Relaxed structures: P-6m2 WC(10-11) on C2/c Y2SiO5(20-1)

11 cells of WC(10-11) on 2 of Y2SiO5(20-1), with [5-4-1-6] along [112]; the film is strained by +0.1% and −1.1% in the plane and +0.3% along its normal. The learned potential PET-MAD placed the film on the substrate, for up to three pairs of terminations. DFT then relaxed up to 6 Å on each side of the interface, with the rest of the substrate held and the rest of the film rigid, and the same atoms of each slab alone.

The interface (77 C, 120 O, 24 Si, 77 W and 48 Y atoms), relaxed in r2SCAN+rVV10:
346
Lattice="3.352 8.9375 0 -13.4079 0 0 0 0 48" pbc="T T F"
O -10.277 0.918 7.13
O -3.573 0.918 7.13
O -6.355 5.807 7.682
O 0.349 5.807 7.682
Y -8.45 5.235 8.069
Y -1.746 5.235 8.069
O -8.474 7.508 8.087
O -1.77 7.508 8.087
O -9.823 3.387 8.164
O -3.119 3.387 8.164
Si -10.653 1.951 8.282
Si -3.949 1.951 8.282
Y -6.342 7.988 8.258
Y 0.362 7.988 8.258
O -4.179 8.719 8.506
O 2.525 8.719 8.506
O -12.184 2.347 8.755
O -5.48 2.347 8.755
Y -7.786 1.935 9.149
Y -1.082 1.935 9.149
O -10.226 6.132 9.101
O -3.522 6.132 9.101
Si -9.748 7.705 9.078
Si -3.044 7.705 9.078
Y -5.256 4.76 9.237
Y 1.448 4.76 9.237
O -9.981 1.187 9.613
O -3.277 1.187 9.613
O -7.466 4.146 9.618
O -0.762 4.146 9.618
O -5.898 6.858 10.235
O 0.806 6.858 10.235
O -9.216 8.215 10.521
O -2.512 8.215 10.521
O -7.316 1.834 11.183
O -0.612 1.834 11.183
Y -11.694 1.258 11.328
Y -4.99 1.258 11.328
O -11.955 3.858 11.508
O -5.251 3.858 11.508
Si -6.113 7.222 11.788
Si 0.591 7.222 11.788
Y -7.518 4.036 11.854
Y -0.814 4.036 11.854
O -9.569 4.965 11.955
O -2.865 4.965 11.955
O -6.775 8.68 12.064
O -0.071 8.68 12.064
O -10.047 2.421 12.411
O -3.344 2.421 12.411
O -7.142 6.15 12.441
O -0.438 6.15 12.441
Si -10.667 3.924 12.544
Si -3.963 3.924 12.544
Y -9.207 7.116 12.529
Y -2.503 7.116 12.529
O -4.766 7.293 12.739
O 1.938 7.293 12.739
Y -8.346 0.92 12.931
Y -1.642 0.92 12.931
O -12.759 0.375 13.14
O -6.055 0.375 13.14
O -7.686 2.968 13.804
O -0.982 2.968 13.804
O -11.038 4.363 14.052
O -4.334 4.363 14.052
O -9.407 6.956 14.717
O -2.703 6.956 14.717
Y -4.994 6.412 14.925
Y 1.71 6.412 14.925
O -8.118 0.038 15.117
O -1.414 0.038 15.117
Y -12.559 0.216 15.327
Y -5.855 0.216 15.327
Si -7.315 3.407 15.312
Si -0.611 3.407 15.312
O -10.494 1.182 15.415
O -3.79 1.182 15.415
O -6.695 4.911 15.445
O 0.009 4.911 15.445
O -6.266 2.356 15.98
O 0.438 2.356 15.98
O -6.713 7.564 15.95
O -0.009 7.564 15.95
Si -9.445 0.131 16.084
Si -2.741 0.131 16.084
Y -10.905 3.322 16.069
Y -4.201 3.322 16.069
O -8.642 3.5 16.279
O -1.938 3.5 16.279
Y -8.414 6.064 16.471
Y -1.71 6.064 16.471
O -10.705 5.519 16.679
O -4.001 5.519 16.679
O -9.074 8.112 17.344
O -2.37 8.112 17.344
O -9.074 0.57 17.591
O -2.37 0.57 17.591
O -10.705 3.162 18.256
O -4.001 3.162 18.256
Y -8.414 2.618 18.464
Y -1.71 2.618 18.464
O -8.642 5.182 18.656
O -1.938 5.182 18.656
Y -10.905 5.36 18.866
Y -4.201 5.36 18.866
Si -9.445 8.551 18.851
Si -2.741 8.551 18.851
O -6.713 1.117 18.985
O -0.009 1.117 18.985
O -6.266 6.325 18.954
O 0.438 6.325 18.954
O -6.695 3.771 19.489
O 0.009 3.771 19.489
O -10.494 7.5 19.52
O -3.79 7.5 19.52
Si -7.315 5.274 19.623
Si -0.611 5.274 19.623
Y -5.855 8.466 19.608
Y 0.849 8.466 19.608
O -8.118 8.643 19.818
O -1.414 8.643 19.818
Y -11.698 2.27 20.01
Y -4.994 2.27 20.01
O -9.407 1.725 20.218
O -2.703 1.725 20.218
O -11.038 4.318 20.883
O -4.334 4.318 20.883
O -7.686 5.713 21.13
O -0.982 5.713 21.13
O -6.055 8.306 21.795
O 0.649 8.306 21.795
Y -8.346 7.761 22.003
Y -1.642 7.761 22.003
O -11.47 1.388 22.195
O -4.766 1.388 22.195
Y -9.191 1.565 22.384
Y -2.507 1.553 22.443
Si -3.961 4.731 22.401
Si -10.652 4.768 22.373
O -0.433 2.535 22.518
O -3.333 6.232 22.533
O -10.016 6.257 22.478
O -7.135 2.531 22.566
O -10.056 8.91 23.014
O -3.376 8.904 22.965
O -9.653 3.709 23.114
O -2.887 3.693 23.051
Y -0.85 4.692 23.129
Si -6.085 1.448 23.184
Si -12.794 1.475 23.184
Y -7.54 4.672 23.201
O 1.411 4.903 23.299
O -5.27 4.79 23.39
Y -5.088 7.369 23.531
Y 1.69 7.426 23.467
O -0.601 6.902 23.734
O -7.43 6.82 23.831
O -9.109 0.455 24.291
O -2.372 0.498 24.483
O -5.689 1.798 24.715
O -12.491 1.884 24.711
O -0.476 4.688 25.316
Y -11.628 3.889 25.362
O -7.271 4.405 25.393
Y -5.031 3.833 25.635
O 1.648 6.865 25.613
O -2.849 7.553 25.643
O -5.313 6.449 25.694
Si -9.529 0.8 25.796
Y -0.648 6.839 25.85
Si -2.642 0.981 26.019
O -10.171 2.291 25.991
O -3.184 2.517 26.025
Y -7.656 6.528 26.097
O -9.881 5.151 26.228
O -7.289 8.698 26.323
Si -3.887 6.599 26.449
O -3.254 5.117 26.557
O -3.809 0.011 26.674
Y -6.049 0.642 26.687
O -8.201 0.921 26.712
Si -10.777 6.398 26.827
O -1.223 1.128 26.896
Y -1.365 3.548 26.916
Y -12.363 1.048 26.99
Y -8.381 3.304 26.992
O 0.881 3.28 27.227
O -9.636 7.513 27.18
O -6.133 2.735 27.287
O 1.453 5.817 27.845
O -4.092 7.268 27.918
W -11.644 4.125 29.237
W -6.122 2.636 29.326
W -4.544 0.101 29.447
W -0.77 0.972 29.425
W -7.682 5.142 29.423
W -3.685 5.776 29.408
W 0.269 6.658 29.409
W -9.184 7.471 29.351
W -5.245 8.287 29.368
W -10.122 1.763 29.482
C -6.685 0.516 29.596
C -12.26 2.044 29.608
C -8.264 2.972 29.568
W -2.267 3.391 29.573
C -0.405 4.537 29.591
C -9.812 5.372 29.65
C -7.371 8.657 29.598
C -2.853 1.322 29.699
C -4.345 3.764 29.699
C -5.844 6.196 29.663
C -1.836 6.995 29.672
C 2.072 7.827 29.685
W -11.916 0.626 31.231
W -7.907 1.465 31.19
W 0.012 3.067 31.199
W -9.463 3.913 31.195
W -5.497 4.713 31.243
W -1.524 5.522 31.228
W -10.966 6.326 31.199
W -7.016 7.168 31.226
W -3.051 7.958 31.201
W -4.019 2.263 31.27
W 0.905 8.756 31.256
C -4.6 0.171 31.541
C -0.626 0.991 31.536
C -10.068 1.816 31.524
C -6.122 2.622 31.543
C -11.588 4.237 31.462
C -7.627 5.068 31.547
C -3.666 5.877 31.514
C 0.299 6.668 31.521
C -9.156 7.49 31.52
C -5.18 8.319 31.489
C -2.135 3.432 31.588
W -9.721 0.324 33.107
W -5.775 1.133 33.123
W -1.798 1.937 33.125
W -11.25 2.764 33.105
W -7.294 3.568 33.115
W -3.329 4.388 33.128
W 0.643 5.189 33.098
W -8.811 6.01 33.114
W -4.847 6.827 33.104
W -0.893 7.629 33.121
W 3.076 8.437 33.118
C -11.847 0.677 33.422
C -7.896 1.487 33.408
C -3.932 2.301 33.437
C 0.036 3.11 33.41
C -9.421 3.928 33.408
C -5.455 4.739 33.426
C -1.487 5.549 33.423
C -10.938 6.356 33.414
C -6.971 7.182 33.418
C -3.018 7.984 33.415
C 0.945 8.793 33.43
W -3.592 0.811 34.996
W 0.37 1.624 34.996
W -9.077 2.436 34.996
W -5.115 3.249 34.996
W -1.154 4.061 34.996
W -10.6 4.874 34.996
W -6.639 5.686 34.996
W -2.677 6.499 34.996
W 1.284 7.311 34.996
W -8.162 8.124 34.996
W -4.201 8.936 34.996
C -9.682 0.351 35.308
C -5.721 1.163 35.308
C -1.759 1.976 35.308
C -11.206 2.788 35.308
C -7.245 3.601 35.308
C -3.283 4.413 35.308
C 0.678 5.226 35.308
C -8.768 6.038 35.308
C -4.807 6.851 35.308
C -0.845 7.663 35.308
C 3.116 8.476 35.308
W -1.424 0.485 36.892
W -10.871 1.298 36.892
W -6.909 2.11 36.892
W -2.948 2.923 36.892
W 1.014 3.735 36.892
W -8.433 4.548 36.892
W -4.472 5.36 36.892
W -0.51 6.173 36.892
W -9.957 6.985 36.892
W -5.995 7.798 36.892
W -2.034 8.61 36.892
C -7.511 0.028 37.194
C -3.55 0.841 37.194
C 0.412 1.653 37.194
C -9.035 2.466 37.194
C -5.073 3.278 37.194
C -1.112 4.09 37.194
C -10.558 4.903 37.194
C -6.597 5.715 37.194
C -2.636 6.528 37.194
C 1.326 7.341 37.194
C -8.121 8.153 37.194
W -12.661 0.16 38.804
W -8.7 0.972 38.804
W -4.738 1.785 38.804
W -0.777 2.597 38.804
W -10.223 3.41 38.804
W -6.262 4.222 38.804
W -2.3 5.035 38.804
W 1.661 5.847 38.804
W -7.785 6.66 38.804
W -3.824 7.472 38.804
W 0.137 8.285 38.804
C -1.389 0.51 39.096
C -10.836 1.322 39.096
C -6.875 2.135 39.096
C -2.913 2.947 39.096
C 1.048 3.76 39.096
C -8.398 4.572 39.096
C -4.437 5.385 39.096
C -0.475 6.197 39.096
C -9.922 7.01 39.096
C -5.96 7.822 39.096
C -1.999 8.635 39.096
W -6.556 0.627 40.655
W -2.595 1.439 40.655
W -12.041 2.252 40.655
W -8.08 3.064 40.655
W -4.118 3.877 40.655
W -0.157 4.689 40.655
W -9.603 5.502 40.655
W -5.642 6.314 40.655
W -1.68 7.127 40.655
W 2.281 7.939 40.655
W -7.165 8.752 40.655
C -12.596 0.197 40.942
C -8.635 1.009 40.942
C -4.673 1.821 40.942
C -0.712 2.634 40.942
C -10.158 3.446 40.942
C -6.197 4.259 40.942
C -2.236 5.072 40.942
C 1.726 5.884 40.942
C -7.721 6.697 40.942
C -3.759 7.509 40.942
C 0.202 8.322 40.942

The strained slab of P-6m2 WC(10-11) alone (77 C and 77 W atoms), relaxed in r2SCAN+rVV10:
154
Lattice="3.352 8.9375 0 -13.4079 0 0 0 0 25.6" pbc="T T F"
W -4.688 0.087 7.044
W -0.727 0.899 7.044
W -10.174 1.712 7.044
W -6.212 2.524 7.044
W -2.251 3.337 7.044
W -11.697 4.149 7.044
W -7.736 4.962 7.044
W -3.774 5.774 7.044
W 0.187 6.587 7.044
W -9.259 7.399 7.044
W -5.298 8.212 7.044
C -6.811 0.447 7.258
C -2.85 1.259 7.258
C -12.296 2.072 7.258
C -8.335 2.884 7.258
C -4.373 3.697 7.258
C -0.412 4.509 7.258
C -9.858 5.322 7.258
C -5.897 6.134 7.258
C -1.935 6.947 7.258
C 2.026 7.759 7.258
C -7.421 8.572 7.258
W -11.946 0.59 8.848
W -7.985 1.402 8.848
W -4.024 2.215 8.848
W -0.062 3.027 8.848
W -9.509 3.84 8.848
W -5.547 4.652 8.848
W -1.586 5.465 8.848
W -11.032 6.277 8.848
W -7.071 7.09 8.848
W -3.109 7.902 8.848
W 0.852 8.714 8.848
C -4.636 0.126 9.13
C -0.675 0.939 9.13
C -10.121 1.751 9.13
C -6.16 2.564 9.13
C -2.198 3.376 9.13
C -11.645 4.189 9.13
C -7.683 5.001 9.13
C -3.722 5.814 9.13
C 0.24 6.626 9.13
C -9.207 7.439 9.13
C -5.245 8.251 9.13
W -9.779 0.264 10.731
W -5.817 1.076 10.731
W -1.856 1.889 10.731
W -11.302 2.701 10.731
W -7.341 3.514 10.731
W -3.379 4.326 10.731
W 0.582 5.139 10.731
W -8.864 5.951 10.731
W -4.903 6.764 10.731
W -0.941 7.576 10.731
W 3.02 8.389 10.731
C -11.905 0.618 11.04
C -7.943 1.431 11.04
C -3.982 2.243 11.04
C -0.02 3.056 11.04
C -9.467 3.868 11.04
C -5.505 4.681 11.04
C -1.544 5.493 11.04
C -10.991 6.306 11.04
C -7.029 7.118 11.04
C -3.068 7.931 11.04
C 0.894 8.743 11.04
W -3.645 0.755 12.615
W 0.317 1.568 12.615
W -9.13 2.38 12.615
W -5.168 3.193 12.615
W -1.207 4.005 12.615
W -10.653 4.818 12.615
W -6.692 5.63 12.615
W -2.731 6.443 12.615
W 1.231 7.255 12.615
W -8.216 8.068 12.615
W -4.254 8.88 12.615
C -9.736 0.294 12.926
C -5.774 1.107 12.926
C -1.813 1.919 12.926
C -11.259 2.732 12.926
C -7.298 3.545 12.926
C -3.336 4.357 12.926
C 0.625 5.17 12.926
C -8.821 5.982 12.926
C -4.86 6.795 12.926
C -0.899 7.607 12.926
C 3.063 8.419 12.926
W -1.478 0.429 14.511
W -10.924 1.242 14.511
W -6.963 2.054 14.511
W -3.001 2.866 14.511
W 0.96 3.679 14.511
W -8.486 4.492 14.511
W -4.525 5.304 14.511
W -0.563 6.117 14.511
W -10.01 6.929 14.511
W -6.049 7.742 14.511
W -2.087 8.554 14.511
C -3.603 0.784 14.813
C 0.358 1.597 14.813
C -9.088 2.409 14.813
C -5.127 3.222 14.813
C -1.165 4.034 14.813
C -10.612 4.847 14.813
C -6.65 5.659 14.813
C -2.689 6.472 14.813
C 1.273 7.284 14.813
C -8.174 8.097 14.813
C -4.212 8.909 14.813
W -12.714 0.104 16.423
W -8.753 0.916 16.423
W -4.791 1.729 16.423
W -0.83 2.541 16.423
W -10.277 3.354 16.423
W -6.315 4.166 16.423
W -2.354 4.979 16.423
W 1.608 5.791 16.423
W -7.839 6.604 16.423
W -3.877 7.416 16.423
W 0.084 8.229 16.423
C -1.443 0.454 16.715
C -10.889 1.266 16.715
C -6.928 2.079 16.715
C -2.966 2.891 16.715
C 0.995 3.704 16.715
C -8.451 4.516 16.715
C -4.49 5.329 16.715
C -0.529 6.141 16.715
C -9.975 6.954 16.715
C -6.014 7.766 16.715
C -2.052 8.579 16.715
W -6.609 0.571 18.273
W -2.648 1.383 18.273
W -12.094 2.196 18.273
W -8.133 3.008 18.273
W -4.171 3.821 18.273
W -0.21 4.633 18.273
W -9.657 5.446 18.273
W -5.695 6.258 18.273
W -1.734 7.071 18.273
W 2.228 7.883 18.273
W -7.219 8.696 18.273
C -12.649 0.14 18.561
C -8.688 0.953 18.561
C -4.727 1.765 18.561
C -0.765 2.578 18.561
C -10.212 3.39 18.561
C -6.25 4.203 18.561
C -2.289 5.015 18.561
C 1.673 5.828 18.561
C -7.774 6.64 18.561
C -3.813 7.453 18.561
C 0.149 8.265 18.561
